Relaxed structures from a DFT study of Ti on Ga's site at the threading screw (c-type) dislocation in GaN (P63mc)

They can include metastable forms and reference structures, such as a clean host or a free molecule. Learned potentials proposed many of the starting structures, and made any amorphous part.

The defect in the dipole's cell (Ga335N336Ti, net moment 1 μB), relaxed in r2SCAN:
672
Lattice="17.5781 -19.2567 2.5678 20.6375 19.2567 -2.5087 0 0 10.3674" pbc="T T T"
N 15.379 13.303 -1.398
N 16.966 10.536 -1.341
N 23.313 10.563 -1.301
N 24.896 13.329 -1.291
N 20.139 10.552 -1.243
N 18.546 13.313 -1.193
N 21.722 13.324 -1.163
N 20.116 16.084 -0.953
N 23.292 16.093 -0.993
Ga 13.75 8.7 -0.919
Ga 26.521 8.729 -0.881
Ga 15.345 11.454 -0.804
Ga 15.344 5.95 -0.658
Ga 24.921 5.987 -0.666
Ga 16.941 8.703 -0.684
Ga 23.329 8.728 -0.662
Ga 24.925 11.477 -0.73
Ga 20.135 8.718 -0.596
Ga 18.535 11.46 -0.621
Ga 21.731 11.47 -0.597
Ga 16.933 14.209 -0.58
Ga 18.54 5.964 -0.506
Ga 21.732 5.978 -0.506
Ga 20.127 14.213 -0.464
Ga 23.321 14.222 -0.511
N 4.25 3.241 -0.254
Ga 16.953 3.213 -0.324
Ga 20.143 3.225 -0.272
Ga 23.326 3.244 -0.334
Ga 18.516 16.957 -0.25
Ga 21.704 16.965 -0.229
Ga 12.198 0.461 0.021
Ga 15.385 0.467 -0.006
Ga 18.568 0.471 0.008
Ga 21.738 0.484 0.021
Ga 24.88 0.518 0.003
N 32.811 3.21 0.011
N 7.496 3.23 0.057
N 9.263 0.388 0.234
Ga 2.634 2.288 0.228
Ga 23.384 -2.262 0.387
Ga 5.829 2.287 0.351
Ga 34.471 2.254 0.378
N 28.251 -3.164 0.484
Ga 13.825 -2.284 0.483
N 9.052 5.951 0.5
N 31.215 5.959 0.485
Ga 26.564 -2.233 0.619
Ti 31.245 2.144 0.552
N 29.562 3.19 0.744
N 10.62 8.705 0.694
N 29.654 8.73 0.743
Ga 24.981 -5.015 0.784
N 8.948 -3.146 0.776
N 10.739 3.214 0.807
N 7.43 -5.926 0.921
Ga 12.244 -5.024 0.909
Ga 10.634 -2.244 0.938
Ga 9.051 2.385 0.871
Ga 7.394 5.032 0.87
Ga 32.864 5.028 0.853
N 28.055 5.969 0.943
N 12.221 5.945 0.971
N 13.792 8.698 1.037
Ga 10.65 -7.771 1.144
Ga 26.569 -7.781 1.079
N 31.378 -3.16 1.135
Ga 8.986 7.78 1.148
N 26.483 8.733 1.075
N 15.39 11.443 1.149
Ga 28.152 -4.996 1.184
N 24.899 11.497 1.225
N 5.814 -3.164 1.314
Ga 29.694 5.022 1.345
N 15.371 5.921 1.299
N 24.899 5.958 1.289
N 16.963 8.688 1.27
N 23.312 8.722 1.292
N 18.553 11.465 1.332
Ga 29.739 -7.788 1.442
Ga 9.063 -4.985 1.364
N 13.8 3.137 1.439
N 26.48 3.176 1.36
Ga 10.582 5.024 1.389
N 18.55 5.934 1.449
N 21.728 5.949 1.449
N 20.137 8.707 1.358
N 21.725 11.481 1.356
N 16.976 14.226 1.374
N 23.309 14.253 1.444
Ga 7.478 -7.771 1.501
N 34.519 -3.169 1.508
Ga 29.739 -2.188 1.525
Ga 12.163 7.787 1.535
N 20.138 14.237 1.489
N 16.971 3.166 1.633
N 23.327 3.184 1.624
Ga 28.111 7.805 1.555
Ga 13.756 10.537 1.643
Ga 31.326 -5.031 1.674
N 7.162 -0.372 1.661
N 28.243 0.371 1.721
N 20.151 3.18 1.684
Ga 26.522 10.567 1.72
N 18.549 16.995 1.704
N 21.714 17.002 1.725
Ga 5.876 -5.031 1.784
N 1.023 -0.409 1.848
N 4.164 -0.39 1.803
N 32.878 -0.369 1.848
Ga 26.523 5.056 1.832
Ga 15.346 7.783 1.838
Ga 15.368 13.258 1.833
Ga 7.397 -2.253 1.888
N 36.068 -0.41 1.91
N 15.413 0.394 1.95
Ga 28.106 2.305 1.894
Ga 13.751 5.027 1.868
Ga 24.928 7.812 1.856
Ga 16.95 10.527 1.889
Ga 23.333 10.561 1.929
Ga 24.929 13.319 1.936
N 29.554 -0.251 2.029
N 12.251 0.289 1.976
N 18.588 0.418 1.965
N 21.774 0.426 1.978
N 24.977 0.416 1.967
Ga 18.543 7.791 1.998
Ga 21.737 7.806 2.005
Ga 20.139 10.547 1.987
Ga 18.542 13.287 2.035
Ga 32.902 -2.29 2.138
Ga 12.23 2.219 2.054
Ga 16.948 5.042 2.099
Ga 23.334 5.061 2.093
Ga 21.733 13.303 2.066
N 18.612 -16.023 2.246
Ga 4.249 -2.279 2.185
N 2.62 2.352 2.184
Ga 20.143 5.052 2.167
Ga 23.322 16.058 2.233
N 15.399 -16.031 2.298
N 17.017 -2.337 2.28
N 20.209 -2.326 2.265
N 23.413 -2.321 2.346
Ga 8.805 0.343 2.307
Ga 15.38 2.288 2.319
Ga 24.933 2.317 2.298
N 34.445 2.347 2.335
N 5.806 2.38 2.3
Ga 20.128 16.042 2.274
N 13.837 -2.362 2.434
Ga 18.562 2.3 2.4
Ga 21.748 2.31 2.403
N 16.999 -13.291 2.5
N 20.212 -13.284 2.508
N 18.614 -5.071 2.486
N 21.813 -5.062 2.535
N 18.608 -10.549 2.605
N 17.01 -7.814 2.63
N 20.213 -7.807 2.617
N 15.419 -5.081 2.585
N 26.647 -2.338 2.598
Ga 2.601 0.462 2.585
Ga 5.717 0.474 2.582
N 31.197 2.464 2.611
N 13.786 -13.292 2.654
N 23.426 -13.288 2.689
N 15.402 -10.554 2.684
N 21.816 -10.545 2.682
N 25.011 -5.049 2.74
Ga 17.005 -0.453 2.702
Ga 20.183 -0.445 2.707
Ga 23.371 -0.431 2.737
Ga 34.485 0.443 2.675
Ga 37.656 0.453 2.66
Ga 31.385 0.578 2.685
Ga 17.019 -16.976 2.796
N 13.811 -7.818 2.797
N 23.415 -7.799 2.755
Ga 13.845 -0.46 2.753
Ga 26.579 -0.426 2.762
N 8.965 2.27 2.827
N 7.423 5.06 2.824
N 32.846 5.09 2.805
N 12.196 -10.541 2.914
N 25.017 -10.549 2.915
N 12.232 -5.092 2.861
N 10.679 -2.422 2.898
N 26.603 -7.797 3.035
Ga 18.616 -3.201 2.98
Ga 21.804 -3.189 3.017
Ga 4.203 3.213 2.973
Ga 15.415 -14.229 3.123
Ga 18.607 -14.221 3.056
Ga 21.794 -14.22 3.144
N 10.609 -7.772 3.101
N 28.203 -5.059 3.143
Ga 15.444 -3.211 3.068
Ga 10.717 -0.535 3.107
N 9.032 7.767 3.106
Ga 17.016 -11.472 3.236
Ga 20.202 -11.465 3.238
Ga 17.028 -5.962 3.204
Ga 20.209 -5.951 3.183
Ga 25.002 -3.165 3.191
Ga 32.864 3.208 3.208
Ga 15.43 -8.721 3.342
Ga 18.614 -8.713 3.256
Ga 21.798 -8.706 3.322
Ga 23.392 -5.941 3.311
N 9.01 -4.992 3.325
Ga 7.378 3.18 3.269
N 29.625 5.056 3.3
Ga 13.827 -11.47 3.389
Ga 23.385 -11.467 3.4
N 29.786 -7.797 3.399
Ga 13.853 -5.975 3.385
Ga 12.302 -3.241 3.365
N 10.627 4.971 3.351
Ga 24.976 -8.71 3.536
N 7.433 -7.754 3.459
N 29.927 -2.469 3.468
N 12.205 7.753 3.493
N 28.064 7.802 3.512
Ga 12.238 -8.707 3.573
Ga 26.559 -5.949 3.604
N 31.415 -5.083 3.624
N 13.791 10.528 3.599
Ga 10.646 -11.471 3.688
Ga 10.655 -5.935 3.728
N 5.845 -4.98 3.743
Ga 28.193 -3.229 3.703
Ga 8.98 5.926 3.725
Ga 31.287 5.952 3.712
N 26.487 10.567 3.676
N 7.429 -2.172 3.847
N 27.946 2.251 3.838
N 13.796 4.986 3.826
N 26.46 5.044 3.788
N 15.377 7.764 3.794
N 24.895 7.804 3.81
N 16.967 10.534 3.842
N 15.38 13.299 3.785
Ga 9.063 -8.695 3.906
Ga 28.151 -8.712 3.866
Ga 29.627 3.224 3.887
Ga 10.573 8.7 3.921
N 20.14 10.552 3.94
N 23.313 10.563 3.883
N 24.896 13.33 3.892
Ga 29.749 -5.967 4.028
Ga 9.08 -3.166 3.98
N 12.242 2.176 3.999
Ga 10.566 3.138 3.999
N 23.304 5.04 4.046
N 18.553 7.779 3.951
N 21.725 7.795 3.958
Ga 29.701 8.722 3.97
N 18.548 13.31 3.989
N 21.722 13.324 4.021
Ga 7.478 -5.93 4.148
N 32.988 -2.264 4.085
N 4.255 -2.232 4.141
Ga 29.729 -0.681 4.101
N 16.967 5.012 4.053
N 20.139 5.027 4.12
N 24.87 2.284 4.249
Ga 12.154 5.932 4.198
Ga 28.101 5.981 4.178
N 20.117 16.083 4.23
N 23.293 16.093 4.19
N 15.383 2.247 4.272
Ga 13.75 8.698 4.265
Ga 26.519 8.732 4.304
Ga 31.389 -3.3 4.382
N 18.558 2.265 4.355
N 21.725 2.276 4.357
Ga 15.346 11.452 4.379
Ga 5.896 -3.176 4.539
N 2.646 0.502 4.538
N 5.849 0.535 4.514
Ga 15.344 5.949 4.526
Ga 24.919 5.989 4.518
Ga 16.941 8.702 4.5
Ga 23.328 8.728 4.522
Ga 24.924 11.478 4.454
N 31.322 0.43 4.621
N 34.501 0.484 4.628
N 37.675 0.492 4.614
Ga 26.499 3.257 4.595
Ga 20.135 8.717 4.588
Ga 18.536 11.458 4.563
Ga 21.731 11.47 4.587
Ga 16.936 14.204 4.603
Ga 34.524 -3.23 4.733
N 13.777 -0.509 4.71
N 16.978 -0.491 4.657
N 20.159 -0.482 4.661
N 23.315 -0.478 4.69
N 26.402 -0.481 4.721
Ga 13.743 3.2 4.661
Ga 18.54 5.964 4.678
Ga 21.731 5.979 4.678
Ga 20.127 14.212 4.719
Ga 23.321 14.222 4.673
N 17.006 -16.916 4.753
N 18.601 -3.227 4.935
Ga 7.507 -0.403 4.9
Ga 28.008 0.515 4.934
N 4.25 3.241 4.93
Ga 16.952 3.213 4.86
Ga 20.141 3.225 4.912
Ga 23.32 3.245 4.852
Ga 18.517 16.954 4.934
N 18.605 -14.174 5.011
N 15.394 -3.232 5.024
N 21.807 -3.221 4.974
Ga 4.258 -0.449 5.037
Ga 21.704 16.964 4.954
N 15.404 -14.179 5.078
N 21.802 -14.166 5.098
N 20.214 -5.963 5.137
Ga 1.058 -0.461 5.077
Ga 32.9 -0.505 5.061
Ga 36.089 -0.475 5.137
N 10.465 -0.406 5.087
N 17.007 -11.442 5.19
N 20.21 -11.437 5.191
N 18.611 -8.703 5.209
N 17.007 -5.967 5.159
N 25.018 -3.217 5.152
Ga 12.198 0.461 5.204
Ga 15.384 0.467 5.178
Ga 18.567 0.47 5.192
Ga 21.737 0.483 5.205
Ga 24.88 0.515 5.186
N 7.496 3.23 5.24
N 32.824 3.219 5.167
N 13.805 -11.441 5.344
N 15.406 -8.705 5.296
N 21.817 -8.703 5.276
N 13.797 -5.963 5.341
N 23.421 -5.962 5.268
N 12.168 -3.206 5.328
N 23.412 -11.448 5.355
N 9.264 0.388 5.417
Ga 2.635 2.288 5.411
Ga 15.418 -16.058 5.527
Ga 18.603 -16.05 5.474
N 12.2 -8.701 5.529
N 25.017 -8.716 5.493
Ga 17.008 -2.284 5.509
Ga 20.196 -2.278 5.492
Ga 5.829 2.287 5.534
N 10.607 -11.459 5.645
N 26.62 -5.957 5.563
Ga 23.383 -2.263 5.571
Ga 34.464 2.262 5.553
Ga 17.012 -13.302 5.729
Ga 20.195 -13.295 5.737
N 10.591 -5.935 5.688
Ga 18.612 -5.035 5.716
N 28.248 -3.174 5.662
Ga 13.826 -2.283 5.666
N 9.053 5.95 5.684
N 31.232 5.965 5.671
Ga 18.608 -10.544 5.835
N 28.199 -8.727 5.824
Ga 20.206 -7.787 5.846
Ga 15.427 -5.038 5.815
Ga 21.799 -5.028 5.764
Ga 26.562 -2.237 5.802
Ga 31.271 2.248 5.811
N 29.59 3.21 5.838
Ga 13.833 -13.3 5.881
Ga 23.378 -13.301 5.915
Ga 15.425 -10.546 5.914
Ga 21.794 -10.542 5.911
N 9.02 -8.698 5.862
Ga 17.019 -7.791 5.861
N 10.62 8.704 5.877
N 29.657 8.73 5.927
Ga 13.833 -7.791 6.027
Ga 23.391 -7.785 5.984
N 29.792 -5.955 5.985
Ga 24.98 -5.016 5.968
N 8.948 -3.146 5.96
N 10.739 3.214 5.99
Ga 32.874 5.016 6.032
Ga 24.979 -10.553 6.142
Ga 12.239 -10.543 6.14
N 7.43 -5.925 6.104
Ga 12.244 -5.023 6.093
Ga 10.634 -2.244 6.122
Ga 9.051 2.385 6.055
Ga 7.394 5.032 6.054
N 28.068 5.964 6.132
N 12.222 5.945 6.155
N 13.792 8.697 6.221
Ga 10.65 -7.77 6.328
Ga 26.568 -7.783 6.262
N 31.38 -3.17 6.315
Ga 8.986 7.779 6.332
N 26.486 8.731 6.259
N 15.392 11.439 6.333
Ga 28.149 -5.003 6.367
N 24.9 11.496 6.409
Ga 9.063 -4.984 6.547
N 5.814 -3.164 6.498
N 26.504 3.173 6.549
Ga 29.715 5.014 6.511
N 15.371 5.92 6.483
N 24.904 5.955 6.473
N 16.964 8.687 6.454
N 20.138 8.706 6.541
N 23.314 8.721 6.476
N 18.554 11.462 6.516
N 21.726 11.48 6.54
Ga 29.739 -7.79 6.626
N 13.8 3.137 6.622
Ga 10.583 5.024 6.573
N 18.551 5.933 6.632
N 21.73 5.948 6.633
N 16.979 14.22 6.557
N 23.309 14.253 6.627
Ga 7.477 -7.769 6.685
N 34.524 -3.178 6.689
Ga 29.727 -2.22 6.703
Ga 12.163 7.786 6.719
Ga 28.115 7.802 6.739
N 20.139 14.236 6.673
N 7.163 -0.371 6.845
N 16.972 3.165 6.817
N 23.334 3.184 6.808
Ga 13.756 10.535 6.827
Ga 31.327 -5.038 6.858
N 28.247 0.368 6.906
N 20.153 3.179 6.868
Ga 26.523 10.566 6.904
N 18.548 16.992 6.888
N 21.714 17.002 6.909
Ga 5.876 -5.03 6.968
N 1.024 -0.41 7.032
N 4.165 -0.39 6.987
N 32.888 -0.396 7.025
Ga 26.531 5.056 7.016
Ga 15.346 7.782 7.022
Ga 24.93 7.81 7.039
Ga 15.37 13.254 7.017
Ga 7.397 -2.253 7.072
N 36.07 -0.414 7.095
N 15.414 0.394 7.133
N 18.589 0.418 7.148
N 24.977 0.416 7.149
Ga 28.151 2.306 7.051
Ga 13.751 5.027 7.052
Ga 16.951 10.526 7.073
Ga 23.334 10.56 7.112
Ga 24.929 13.318 7.12
N 29.533 -0.297 7.222
N 12.251 0.289 7.16
N 21.775 0.426 7.162
Ga 12.23 2.219 7.238
Ga 18.544 7.79 7.182
Ga 21.738 7.805 7.189
Ga 20.14 10.546 7.171
Ga 18.544 13.284 7.219
Ga 32.906 -2.308 7.317
Ga 16.949 5.041 7.283
Ga 23.338 5.06 7.277
Ga 21.734 13.302 7.25
N 18.613 -16.022 7.43
Ga 4.249 -2.279 7.369
N 20.209 -2.325 7.449
N 2.622 2.352 7.367
Ga 20.145 5.051 7.351
Ga 23.322 16.057 7.417
N 15.403 -16.028 7.483
N 17.017 -2.337 7.464
N 23.413 -2.321 7.53
Ga 8.806 0.343 7.491
Ga 15.381 2.288 7.502
Ga 24.944 2.316 7.479
N 34.458 2.338 7.516
N 5.806 2.38 7.484
Ga 20.128 16.041 7.458
N 13.837 -2.362 7.618
Ga 18.564 2.3 7.584
Ga 21.752 2.31 7.587
N 17.002 -13.289 7.684
N 20.213 -13.284 7.691
N 18.614 -5.071 7.67
N 21.813 -5.062 7.719
N 13.791 -13.291 7.838
N 18.609 -10.548 7.789
N 17.011 -7.813 7.814
N 20.213 -7.806 7.8
N 15.419 -5.081 7.769
N 26.647 -2.338 7.781
Ga 2.602 0.462 7.769
Ga 5.717 0.474 7.766
Ga 31.361 0.504 7.818
Ga 37.656 0.451 7.843
N 31.276 2.382 7.782
N 23.426 -13.289 7.873
N 15.403 -10.553 7.868
N 21.816 -10.545 7.866
N 23.414 -7.799 7.939
N 25.011 -5.049 7.924
Ga 13.846 -0.46 7.937
Ga 17.006 -0.453 7.886
Ga 20.183 -0.445 7.891
Ga 23.372 -0.43 7.921
Ga 26.579 -0.425 7.942
Ga 34.482 0.436 7.854
Ga 17.02 -16.975 7.979
N 13.812 -7.817 7.98
N 12.232 -5.091 8.045
N 8.965 2.27 8.011
N 7.423 5.061 8.008
N 32.847 5.069 7.994
N 25.017 -10.551 8.098
N 12.2 -10.539 8.097
N 10.68 -2.422 8.082
Ga 18.609 -14.221 8.24
N 26.602 -7.8 8.218
Ga 18.617 -3.201 8.164
Ga 21.804 -3.189 8.201
Ga 4.204 3.213 8.156
Ga 15.419 -14.228 8.306
Ga 21.794 -14.22 8.328
N 10.61 -7.772 8.285
N 28.199 -5.069 8.325
Ga 15.444 -3.211 8.252
Ga 10.717 -0.535 8.29
N 9.032 7.768 8.29
Ga 17.017 -11.472 8.42
Ga 20.203 -11.465 8.422
Ga 18.614 -8.712 8.44
Ga 17.028 -5.961 8.388
Ga 20.209 -5.951 8.367
Ga 25.002 -3.165 8.374
Ga 32.886 3.186 8.39
Ga 15.431 -8.721 8.526
Ga 21.798 -8.706 8.506
Ga 23.392 -5.941 8.495
N 9.011 -4.992 8.508
Ga 12.302 -3.241 8.548
Ga 7.379 3.18 8.453
N 10.628 4.972 8.535
N 29.631 5.025 8.477
Ga 13.828 -11.471 8.572
Ga 23.385 -11.467 8.584
N 7.434 -7.755 8.643
N 29.786 -7.8 8.583
Ga 13.854 -5.975 8.568
N 29.922 -2.507 8.642
Ga 24.975 -8.712 8.72
N 12.205 7.753 8.677
N 28.068 7.795 8.695
Ga 12.239 -8.706 8.756
Ga 26.556 -5.954 8.789
N 31.417 -5.092 8.807
N 13.791 10.53 8.783
Ga 10.651 -11.469 8.872
Ga 10.655 -5.934 8.912
N 5.845 -4.98 8.926
Ga 28.185 -3.242 8.89
Ga 8.98 5.926 8.908
Ga 31.286 5.94 8.892
N 26.488 10.564 8.859
N 7.429 -2.172 9.03
N 27.982 2.266 9.01
N 13.796 4.986 9.009
N 26.461 5.042 8.97
N 15.377 7.764 8.978
N 24.896 7.803 8.993
Ga 9.064 -8.696 9.089
Ga 28.15 -8.714 9.05
Ga 29.662 3.22 9.127
N 18.553 7.78 9.135
N 21.725 7.795 9.142
Ga 10.573 8.701 9.104
Ga 29.748 -5.97 9.211
Ga 9.08 -3.166 9.164
N 12.242 2.177 9.183
Ga 10.566 3.138 9.183
N 16.967 5.012 9.237
N 23.305 5.04 9.23
Ga 29.702 8.718 9.154
Ga 7.478 -5.93 9.331
N 32.991 -2.285 9.266
N 4.255 -2.232 9.325
Ga 29.706 -0.726 9.27
N 20.139 5.028 9.304
N 24.877 2.284 9.429
Ga 12.154 5.932 9.382
Ga 28.105 5.972 9.356
N 15.383 2.247 9.456
N 18.559 2.265 9.538
N 21.728 2.276 9.54
Ga 31.387 -3.31 9.568
Ga 5.896 -3.176 9.723
N 2.644 0.502 9.721
N 5.849 0.536 9.698
N 16.978 -0.491 9.84
N 20.159 -0.482 9.845
N 31.296 0.351 9.768
N 34.488 0.477 9.81
N 37.671 0.491 9.797
Ga 13.743 3.2 9.845
Ga 26.511 3.254 9.77
N 17.011 -16.918 9.936
Ga 34.527 -3.238 9.918
N 13.777 -0.509 9.893
N 23.316 -0.477 9.874
N 26.402 -0.475 9.902
N 18.601 -3.227 10.119
Ga 7.506 -0.403 10.084
Ga 28.013 0.512 10.115
N 18.605 -14.174 10.195
N 15.394 -3.233 10.208
N 21.807 -3.221 10.158
Ga 32.893 -0.53 10.235
Ga 4.258 -0.449 10.22
N 15.405 -14.182 10.262
N 21.802 -14.166 10.282
N 17.007 -5.968 10.343
N 20.214 -5.963 10.321
N 25.02 -3.214 10.336
Ga 1.056 -0.461 10.26
Ga 36.084 -0.477 10.319
N 10.465 -0.406 10.271
N 17.006 -11.443 10.374
N 20.21 -11.437 10.375
N 18.611 -8.703 10.393
N 13.804 -11.446 10.528
N 23.412 -11.447 10.539
N 15.405 -8.706 10.48
N 21.817 -8.703 10.46
N 13.797 -5.964 10.525
N 23.422 -5.961 10.452
N 12.168 -3.207 10.512
Ga 15.424 -16.063 10.707
Ga 18.605 -16.05 10.658
N 12.199 -8.704 10.713
N 25.018 -8.715 10.677
N 26.622 -5.954 10.748
Ga 17.008 -2.284 10.693
Ga 20.196 -2.278 10.676
N 10.607 -11.468 10.829
Ga 17.012 -13.303 10.913
Ga 20.195 -13.295 10.92
N 10.591 -5.936 10.871
Ga 18.612 -5.035 10.899
Ga 21.799 -5.028 10.948
Ga 18.608 -10.544 11.019
N 9.02 -8.701 11.046
N 28.199 -8.726 11.008
Ga 17.019 -7.792 11.045
Ga 20.206 -7.787 11.03
Ga 15.427 -5.039 10.999
Ga 13.831 -13.306 11.064
Ga 23.378 -13.301 11.099
Ga 15.423 -10.549 11.097
Ga 21.794 -10.541 11.095
Ga 13.833 -7.793 11.21
Ga 23.392 -7.784 11.167
N 29.792 -5.951 11.169
Ga 24.98 -10.552 11.326
Ga 12.238 -10.548 11.324
